Relaxed surfaces of HgZnCd2Mg4Sb16 (I222)

Miller indices refer to the conventional cell with roughly a = 24.2 Å, b = 12.1 Å, c = 5.0 Å. A slab's termination, or an adsorbate's site, needn't be the most stable one. Unless it was free, the lattice is the bulk crystal's, which may come from another functional.

A (310) slab (8 Cd, 4 Hg, 16 Mg, 64 Sb and 4 Zn atoms), relaxed in r2SCAN+rVV10 with the first 38 atoms held:
96
Lattice="4.9765 0 0 0 43.8192 0 0 0 27.9542" pbc="T T F"
Mg 1.192 0.933 11.477
Mg 3.68 22.842 11.477
Sb 3.115 9.302 11.911
Sb 0.627 31.212 11.911
Sb 1.863 20.734 12.197
Sb 4.351 42.644 12.197
Cd 0 18.548 12.28
Cd 2.488 40.458 12.28
Sb 1.876 16.368 12.362
Sb 4.364 38.278 12.362
Sb 0.707 5.763 12.565
Sb 3.195 27.672 12.565
Mg 3.785 14.387 13.206
Mg 1.296 36.296 13.206
Sb 3.101 0.916 13.631
Sb 0.612 22.825 13.631
Sb 1.861 12.332 13.931
Sb 4.35 34.242 13.931
Sb 1.861 7.895 14.023
Hg 0 10.113 13.977
Sb 4.35 29.804 14.023
Hg 2.488 32.023 13.977
Sb 3.101 19.311 14.323
Sb 0.612 41.221 14.323
Mg 3.785 5.84 14.748
Mg 1.296 27.75 14.748
Sb 0.707 14.464 15.389
Sb 3.195 36.373 15.389
Sb 1.876 3.858 15.593
Sb 4.364 25.768 15.593
Cd 0 1.679 15.675
Cd 2.488 23.588 15.675
Sb 4.351 21.402 15.757
Sb 1.863 43.312 15.757
Sb 3.115 10.924 16.043
Sb 0.627 32.834 16.043
Mg 1.192 19.294 16.477
Mg 3.68 41.203 16.477
Sb 1.876 2.108 7.208
Sb 0.387 40.889 7.613
Mg 2.928 39.602 7.775
Hg 0.342 43.688 7.845
Sb 4.013 8.565 7.92
Sb 2.16 30.422 8.092
Sb 2.437 33.266 8.435
Sb 0.581 4.26 8.548
Sb 4.646 11.247 8.614
Sb 3.428 25.734 8.66
Sb 3.979 15.065 8.827
Sb 1.776 37.195 8.787
Sb 0.039 23.364 9.036
Mg 1.29 16.373 9.065
Mg 4.651 31.486 9.181
Sb 3.094 0.799 9.409
Mg 1.495 8.849 9.402
Cd 0.135 34.561 9.569
Cd 2.233 11.831 10.002
Sb 3.375 17.658 10.102
Sb 0.853 39.5 10.15
Zn 2.317 4.846 10.457
Sb 4.039 7.053 10.511
Zn 4.851 26.856 10.568
Sb 1.588 28.978 10.569
Sb 4.272 2.996 10.757
Sb 1.717 24.87 10.757
Sb 3.161 36.081 11.013
Sb 0.604 14.061 11.057
Sb 0.673 6.055 16.942
Sb 3.092 28.075 16.897
Sb 4.205 17.266 17.198
Sb 1.784 39.14 17.197
Sb 4.076 13.158 17.385
Zn 2.362 15.28 17.386
Sb 1.551 35.083 17.443
Zn 4.805 37.29 17.497
Sb 3.342 2.636 17.805
Sb 0.887 24.478 17.852
Cd 4.721 30.305 17.952
Cd 2.623 7.575 18.385
Sb 0.606 41.337 18.545
Mg 3.983 33.287 18.552
Mg 2.163 10.65 18.773
Sb 2.527 18.772 18.919
Mg 3.778 25.763 18.89
Sb 1.49 27.072 19.127
Sb 4.264 4.941 19.168
Sb 0.939 16.403 19.294
Sb 2.158 30.889 19.34
Sb 3.069 37.876 19.406
Sb 4.925 8.87 19.519
Sb 4.648 11.714 19.863
Sb 1.524 33.571 20.035
Hg 2.831 42.267 20.11
Mg 0.439 2.534 20.179
Sb 2.875 1.247 20.341
Sb 4.365 40.028 20.746

A (231) slab (8 Cd, 4 Hg, 16 Mg, 64 Sb and 4 Zn atoms), relaxed in r2SCAN+rVV10 with the first 46 atoms held:
96
Lattice="13.8125 0 0 -5.7758 17.4935 0 0 0 25.3779" pbc="T T F"
Sb -2.463 14.206 10.342
Sb 12.23 1.05 10.383
Sb 7.365 5.458 10.354
Hg 0.896 3.835 11.238
Cd 9.825 8.203 11.241
Zn 4.915 12.582 11.238
Cd 0.005 16.961 11.234
Sb 3.149 5.654 11.326
Sb 8.02 1.269 11.373
Sb -1.745 9.994 11.37
Sb 7.061 14.279 11.38
Sb 5.995 3.259 11.485
Sb 1.142 7.646 11.457
Sb -3.775 11.98 11.489
Sb 5.138 16.369 11.624
Sb 4.947 9.884 11.715
Sb 0.012 14.128 11.735
Sb 0.877 0.991 11.785
Sb 9.836 5.375 11.755
Mg 0.735 11.347 11.906
Mg 5.604 7.076 11.956
Mg -4.288 15.654 12.027
Mg 10.469 2.593 12.104
Sb 3.41 13.631 13.274
Sb 4.209 0.548 13.384
Sb -0.686 4.886 13.425
Sb 8.261 9.294 13.396
Cd 6.677 3.303 14.276
Hg 1.793 7.671 14.28
Cd -3.091 12.038 14.283
Zn 5.811 16.417 14.28
Sb -0.079 0.621 14.422
Sb 8.917 5.104 14.415
Sb 4.046 9.489 14.368
Sb -0.848 13.83 14.411
Sb 6.891 7.094 14.527
Sb 2.039 11.481 14.499
Sb -2.878 15.815 14.531
Sb 11.81 2.711 14.666
Sb 6.685 0.47 14.777
Sb 1.773 4.826 14.827
Sb 10.733 9.211 14.797
Sb 5.843 13.719 14.757
Mg 1.631 15.183 14.947
Mg 6.501 10.911 14.998
Mg 2.384 1.995 15.069
Sb 1.467 5.722 7.143
Sb 10.397 10.275 7.145
Sb 6.371 1.59 7.186
Sb 5.384 14.552 7.195
Sb 9.042 8.121 8.347
Sb -0.745 16.875 8.284
Sb 0.084 3.688 8.531
Sb 8.785 1.411 8.612
Sb 3.901 5.892 8.594
Sb -1.007 10.158 8.6
Sb 4.115 12.468 8.613
Sb 7.784 14.373 8.624
Hg -4.909 16.859 8.591
Cd 9.417 4.08 8.778
Sb 11.103 6.288 8.791
Mg -0.039 7.398 8.842
Sb 6.091 10.448 8.792
Cd -0.4 12.854 8.754
Sb 1.302 15.079 8.831
Mg 4.771 3.11 8.918
Zn 4.364 8.462 8.863
Sb 2.135 1.736 9.048
Mg 8.76 11.644 8.95
Mg 4.014 16.216 8.997
Sb 2.471 9.807 10.225
Mg 11.473 6.438 15.196
Mg 3.992 6.869 16.265
Sb 4.314 17.438 16.273
Sb 5.221 4.28 16.51
Sb 0.447 8.71 16.582
Sb 9.299 12.986 16.585
Zn -0.622 2.769 16.954
Mg 8.171 1.983 17.089
Cd 8.481 6.524 17.214
Mg -1.574 10.683 17.23
Cd -1.345 15.297 17.184
Sb 12.782 0.154 17.32
Mg 7.365 14.859 17.277
Sb 4.863 13.476 17.439
Sb 5.753 0.279 17.482
Sb 9.786 8.998 17.492
Hg 3.778 10.911 17.475
Sb 3.654 2.194 17.609
Sb 0.994 4.687 17.578
Sb 7.683 10.882 17.604
Sb 2.818 15.404 17.573
Sb -1.084 6.623 17.735
Sb 2.76 8.51 18.258
Sb 7.363 4.31 18.407
Sb -2.366 13.065 18.461

A (231) slab (8 Cd, 4 Hg, 16 Mg, 64 Sb and 4 Zn atoms), relaxed in r2SCAN+rVV10 with the first 46 atoms held:
96
Lattice="13.8125 0 0 -5.7758 17.4935 0 0 0 25.3779" pbc="T T F"
Sb -2.463 14.206 10.342
Sb 12.23 1.05 10.383
Sb 7.365 5.458 10.354
Hg 0.896 3.835 11.238
Cd 9.825 8.203 11.241
Zn 4.915 12.582 11.238
Cd 0.005 16.961 11.234
Sb 3.149 5.654 11.326
Sb 8.02 1.269 11.373
Sb -1.745 9.994 11.37
Sb 7.061 14.279 11.38
Sb 5.995 3.259 11.485
Sb 1.142 7.646 11.457
Sb -3.775 11.98 11.489
Sb 5.138 16.369 11.624
Sb 4.947 9.884 11.715
Sb 0.012 14.128 11.735
Sb 0.877 0.991 11.785
Sb 9.836 5.375 11.755
Mg 0.735 11.347 11.906
Mg 5.604 7.076 11.956
Mg -4.288 15.654 12.027
Mg 10.469 2.593 12.104
Sb 3.41 13.631 13.274
Sb 4.209 0.548 13.384
Sb -0.686 4.886 13.425
Sb 8.261 9.294 13.396
Cd 6.677 3.303 14.276
Hg 1.793 7.671 14.28
Cd -3.091 12.038 14.283
Zn 5.811 16.417 14.28
Sb -0.079 0.621 14.422
Sb 8.917 5.104 14.415
Sb 4.046 9.489 14.368
Sb -0.848 13.83 14.411
Sb 6.891 7.094 14.527
Sb 2.039 11.481 14.499
Sb -2.878 15.815 14.531
Sb 11.81 2.711 14.666
Sb 6.685 0.47 14.777
Sb 1.773 4.826 14.827
Sb 10.733 9.211 14.797
Sb 5.843 13.719 14.757
Mg 1.631 15.183 14.947
Mg 6.501 10.911 14.998
Mg 2.384 1.995 15.069
Sb 1.478 5.726 7.143
Sb 10.395 10.292 7.148
Sb 6.372 1.583 7.181
Sb 5.379 14.56 7.195
Sb 9.03 8.14 8.338
Sb -0.744 16.877 8.299
Sb 0.091 3.688 8.519
Sb 8.784 1.42 8.613
Sb 3.91 5.894 8.596
Sb -1.009 10.154 8.599
Sb 4.118 12.477 8.624
Sb 7.781 14.378 8.624
Hg -4.899 16.861 8.611
Sb 6.089 10.442 8.703
Cd 9.426 4.09 8.776
Sb 11.095 6.307 8.765
Mg -0.042 7.395 8.84
Cd -0.399 12.848 8.754
Sb 1.305 15.07 8.83
Mg 4.783 3.118 8.913
Zn 4.368 8.469 8.859
Mg 8.735 11.636 8.955
Mg 4.006 16.22 8.996
Sb 2.145 1.746 9.052
Sb 2.472 9.808 10.226
Mg 11.468 6.44 15.196
Mg 4.007 6.908 16.27
Sb 4.313 17.443 16.274
Sb 5.213 4.293 16.508
Sb 0.444 8.701 16.59
Sb 9.298 12.986 16.583
Zn -0.614 2.759 16.951
Mg 8.161 1.99 17.085
Cd 8.476 6.53 17.207
Mg -1.572 10.684 17.217
Cd -1.347 15.301 17.181
Sb 12.779 0.15 17.323
Mg 7.356 14.854 17.265
Sb 4.856 13.472 17.44
Sb 5.75 0.283 17.484
Sb 9.787 8.999 17.494
Hg 3.743 10.914 17.467
Sb 3.653 2.201 17.608
Sb 0.989 4.684 17.577
Sb 7.684 10.883 17.604
Sb 2.818 15.408 17.571
Sb -1.094 6.616 17.736
Sb 2.745 8.513 18.277
Sb 7.351 4.319 18.405
Sb -2.364 13.065 18.454

A (611) slab (8 Cd, 4 Hg, 16 Mg, 64 Sb and 4 Zn atoms), relaxed in r2SCAN+rVV10 with the first 48 atoms held:
96
Lattice="13.1333 0 0 -0.9095 18.3998 0 0 0 25.1836" pbc="T T F"
Cd 9.395 1.165 10.232
Hg 5.657 10.374 10.243
Zn 12.224 10.374 10.243
Cd 2.829 1.184 10.254
Sb 5.176 2.821 10.521
Sb 11.743 2.809 10.486
Sb 1.315 11.954 10.502
Sb 8.047 11.988 10.513
Sb 2.792 7.89 10.738
Sb 5.665 17.06 10.729
Sb 12.241 17.089 10.747
Sb -0.036 7.843 10.821
Sb 9.464 7.813 10.847
Sb 6.637 7.725 10.883
Sb 2.845 16.934 10.884
Sb 9.421 16.919 10.852
Mg 0.425 4.989 10.968
Mg 3.214 14.082 10.993
Mg 9.986 14.103 10.974
Mg 7.118 4.865 11.077
Sb 10 10.43 11.842
Sb 0.482 1.24 11.911
Sb 7.048 1.208 11.895
Sb 3.267 10.437 11.877
Hg 3.771 6.916 13.284
Zn 10.338 6.916 13.284
Cd 0.033 16.126 13.295
Cd 6.6 16.107 13.273
Sb 12.562 8.496 13.544
Sb 8.947 17.75 13.528
Sb 6.162 8.53 13.555
Sb 2.38 17.762 13.562
Sb 0.906 4.432 13.78
Sb 3.779 13.602 13.77
Sb 10.355 13.631 13.789
Sb 4.751 4.267 13.924
Sb 7.579 4.355 13.888
Sb 11.212 4.385 13.862
Sb 0.959 13.476 13.925
Sb 7.535 13.461 13.894
Mg 11.673 1.531 14.01
Mg 1.328 10.623 14.034
Mg 8.101 10.645 14.015
Mg 5.232 1.407 14.119
Sb 1.381 6.979 14.919
Sb 8.114 6.972 14.884
Sb 4.253 16.149 14.936
Sb 10.82 16.182 14.952
Sb 0.636 6.245 6.73
Sb 10.158 15.341 6.828
Sb 1.951 2.051 7.648
Sb 8.583 2.144 7.634
Sb 5.782 2.222 7.739
Sb 4.854 11.342 7.683
Sb 8.621 11.435 7.734
Sb 12.271 2.04 7.783
Cd 11.545 5.019 7.797
Sb 11.426 11.163 7.773
Sb 2.035 11.292 7.779
Sb 6.992 6.499 7.937
Hg 7.778 14.636 7.993
Sb 3.085 15.533 7.977
Cd 4.753 4.927 8.093
Zn 1.145 13.795 8.115
Mg 1.081 8.615 8.192
Mg 10.8 17.707 8.249
Mg 4.274 18.041 8.433
Mg 8.367 8.847 8.478
Sb 2.079 4.71 8.647
Sb 11.722 13.851 8.687
Sb 8.961 4.656 8.906
Sb 5.225 13.873 8.935
Sb 2.923 0.806 16.29
Zn 8.276 3.419 16.33
Sb 5.753 9.92 16.271
Cd 4.563 12.569 16.344
Mg 8.318 16.518 16.346
Sb 9.335 0.938 16.373
Hg 1.688 3.481 16.437
Mg 5.709 7.164 16.421
Mg 12.001 7.246 16.357
Sb 12.224 10.032 16.425
Cd 11.085 12.683 16.424
Mg 1.891 16.436 16.492
Sb 10.623 4.854 16.642
Sb 7.029 14.073 16.642
Sb 4.251 4.83 16.678
Sb 8.578 10.048 16.739
Sb 0.482 14.061 16.688
Sb 5.746 0.792 16.817
Sb 12.06 0.845 16.895
Sb 1.831 9.971 16.903
Sb 6.221 3.312 18.001
Sb 12.569 3.374 18.035
Sb 2.36 12.491 18.066
Sb 8.855 12.507 18.103

A (010) slab (8 Cd, 4 Hg, 16 Mg, 64 Sb and 4 Zn atoms), relaxed in r2SCAN+rVV10 with the first 36 atoms held:
96
Lattice="9.9531 0 0 4.9765 24.3035 0 0 0 24.8602" pbc="T T F"
Mg 6.273 9.14 10.139
Mg 11.25 9.14 10.139
Mg 3.68 15.163 10.139
Mg 8.657 15.163 10.139
Mg 3.785 3.012 10.318
Mg 8.761 3.012 10.318
Mg 6.168 21.292 10.318
Mg 11.145 21.292 10.318
Sb 4.35 10.883 11.446
Sb 9.326 10.883 11.446
Sb 5.604 13.421 11.446
Sb 10.58 13.421 11.446
Sb 1.876 4.813 11.499
Sb 6.853 4.813 11.499
Sb 3.113 7.372 11.494
Sb 8.09 7.372 11.494
Sb 6.84 16.932 11.494
Sb 11.816 16.932 11.494
Sb 8.077 19.49 11.499
Sb 13.054 19.49 11.499
Sb 0.707 1.238 11.593
Sb 5.683 1.238 11.593
Sb 9.246 23.066 11.593
Sb 14.223 23.066 11.593
Zn 2.488 0 13.267
Zn 7.465 0 13.267
Cd 4.977 6.091 13.267
Cd 9.953 6.091 13.267
Hg 2.488 12.152 13.267
Hg 7.465 12.152 13.267
Cd 4.977 18.213 13.267
Cd 9.953 18.213 13.267
Sb 4.27 1.238 14.941
Sb 9.246 1.238 14.941
Sb 5.683 23.066 14.941
Sb 10.66 23.066 14.941
Hg 11.029 21.583 6.499
Sb 7.898 10.416 7.777
Hg 9.953 0.004 8.016
Cd 1.797 6.75 8.301
Cd 13.106 17.572 8.334
Cd 6.774 19.1 8.325
Cd 8.16 5.258 8.369
Zn 5.527 11.314 8.465
Sb 10.788 4.219 8.695
Sb 9.032 7.907 8.696
Sb 11.685 13.433 8.738
Sb 6.73 13.65 8.734
Sb 5.825 16.45 8.692
Sb 4.141 20.103 8.67
Sb 3.029 10.928 8.809
Sb 5.483 4.785 8.866
Sb 4.419 7.39 8.891
Sb 10.495 16.901 8.876
Sb 9.444 19.512 8.879
Sb 6.703 1.502 8.971
Sb 8.222 22.795 8.97
Sb 2.206 1.095 9.056
Zn 9.215 12.313 9.066
Sb 12.728 23.207 9.061
Sb 10.449 10.74 14.744
Sb 3.134 4.63 14.838
Sb 8.086 4.627 14.79
Sb 11.802 19.648 14.853
Sb 6.745 19.657 14.904
Sb 5.6 10.837 14.956
Sb 4.372 13.422 15.02
Sb 9.332 13.397 15.004
Sb 6.841 7.214 15.096
Sb 8.065 17.099 15.084
Sb 13.081 17.056 15.061
Sb 1.793 7.167 15.163
Mg 1.49 2.714 16.208
Mg 6.437 2.766 16.238
Mg 10.98 15.501 16.244
Mg 8.523 21.493 16.249
Mg 3.814 8.958 16.337
Mg 13.543 21.432 16.344
Mg 8.716 9.039 16.529
Mg 6.248 15.266 16.501
Sb 12.544 13.271 17.159
Sb 9.432 4.437 17.287
Sb 4.481 4.516 17.336
Sb 11.718 10.639 17.338
Sb 10.477 19.773 17.364
Sb 6.776 10.874 17.518
Sb 8.116 13.357 17.547
Sb 5.529 19.676 17.465
Sb 8.446 1.067 17.647
Sb 5.565 7.105 17.623
Sb 4.345 17.104 17.595
Sb 9.271 17.234 17.648
Sb 6.554 23.239 17.632
Sb 11.527 23.267 17.624
Sb 3.486 1 17.655
Sb 10.469 7.052 17.677

A (010) slab (8 Cd, 4 Hg, 16 Mg, 64 Sb and 4 Zn atoms), relaxed in r2SCAN+rVV10:
96
Lattice="9.9531 0 0 0 24.3035 0 0 0 26.534" pbc="T T F"
Hg 0.02 0.044 8.25
Cd 2.026 19.095 8.387
Cd 3.003 5.066 8.525
Sb 5.845 4.915 8.839
Sb 3.132 10.936 8.787
Sb 6.664 13.403 8.804
Sb 1.903 13.577 8.809
Sb 0.386 16.856 8.8
Sb 5.746 16.923 8.804
Sb 9.124 19.5 8.774
Sb 9.224 7.361 8.887
Sb 4.502 7.495 8.908
Sb 7.908 10.877 8.88
Zn 0.466 11.412 8.924
Sb 4.656 19.51 8.911
Sb 6.592 1.303 8.952
Sb 0.35 4.773 9.046
Sb 3.208 22.964 9
Sb 7.739 23.01 9.023
Sb 2.242 1.327 9.114
Mg 3.846 15.277 10.144
Mg 1.233 8.981 10.185
Mg 8.54 15.018 10.167
Mg 8.583 2.817 10.328
Mg 1.143 21.361 10.277
Mg 6.24 9.159 10.484
Mg 6.073 21.207 10.734
Mg 4.121 3.349 10.82
Sb 1.804 16.922 11.302
Sb 4.162 10.875 11.438
Sb 0.649 13.446 11.413
Sb 5.57 13.368 11.405
Sb 6.861 16.981 11.405
Sb 3.123 19.492 11.428
Sb 6.807 4.775 11.544
Sb 3.178 7.345 11.457
Sb 8.134 7.327 11.495
Sb 9.254 10.86 11.49
Sb 8.221 19.524 11.469
Sb 9.173 23.082 11.543
Sb 5.697 1.168 11.62
Sb 0.719 1.264 11.565
Sb 1.786 4.805 11.566
Sb 4.141 23.046 11.654
Cd 0.037 18.046 13.185
Cd 4.974 18.115 13.191
Zn 2.371 0 13.267
Zn 7.495 0 13.267
Cd 4.974 6.188 13.343
Cd 0.037 6.257 13.349
Hg 2.386 12.152 13.267
Hg 7.353 12.152 13.267
Sb 4.141 1.258 14.88
Sb 5.697 23.135 14.914
Sb 9.173 1.222 14.991
Sb 9.254 13.444 15.043
Sb 8.134 16.976 15.039
Sb 1.786 19.498 14.968
Sb 6.807 19.529 14.99
Sb 0.719 23.04 14.969
Sb 3.123 4.811 15.106
Sb 8.221 4.78 15.065
Sb 6.861 7.322 15.129
Sb 0.649 10.858 15.121
Sb 5.57 10.935 15.129
Sb 4.162 13.428 15.096
Sb 3.178 16.958 15.077
Sb 1.804 7.381 15.232
Mg 4.121 20.954 15.713
Mg 6.073 3.096 15.8
Mg 6.24 15.144 16.05
Mg 8.583 21.486 16.206
Mg 1.143 2.943 16.257
Mg 1.233 15.322 16.349
Mg 3.846 9.027 16.39
Mg 8.54 9.285 16.367
Sb 2.242 22.977 17.42
Sb 3.208 1.339 17.534
Sb 7.739 1.293 17.511
Sb 0.35 19.53 17.488
Sb 4.656 4.793 17.623
Zn 0.466 12.891 17.61
Sb 4.502 16.808 17.625
Sb 9.224 16.943 17.647
Sb 6.592 23 17.582
Sb 0.386 7.447 17.734
Sb 5.746 7.381 17.73
Sb 1.903 10.727 17.725
Sb 6.664 10.9 17.73
Sb 3.132 13.368 17.747
Sb 7.908 13.427 17.654
Sb 5.845 19.388 17.695
Sb 9.124 4.803 17.76
Cd 3.003 19.237 18.009
Cd 2.026 5.208 18.147
Hg 0.02 24.26 18.284
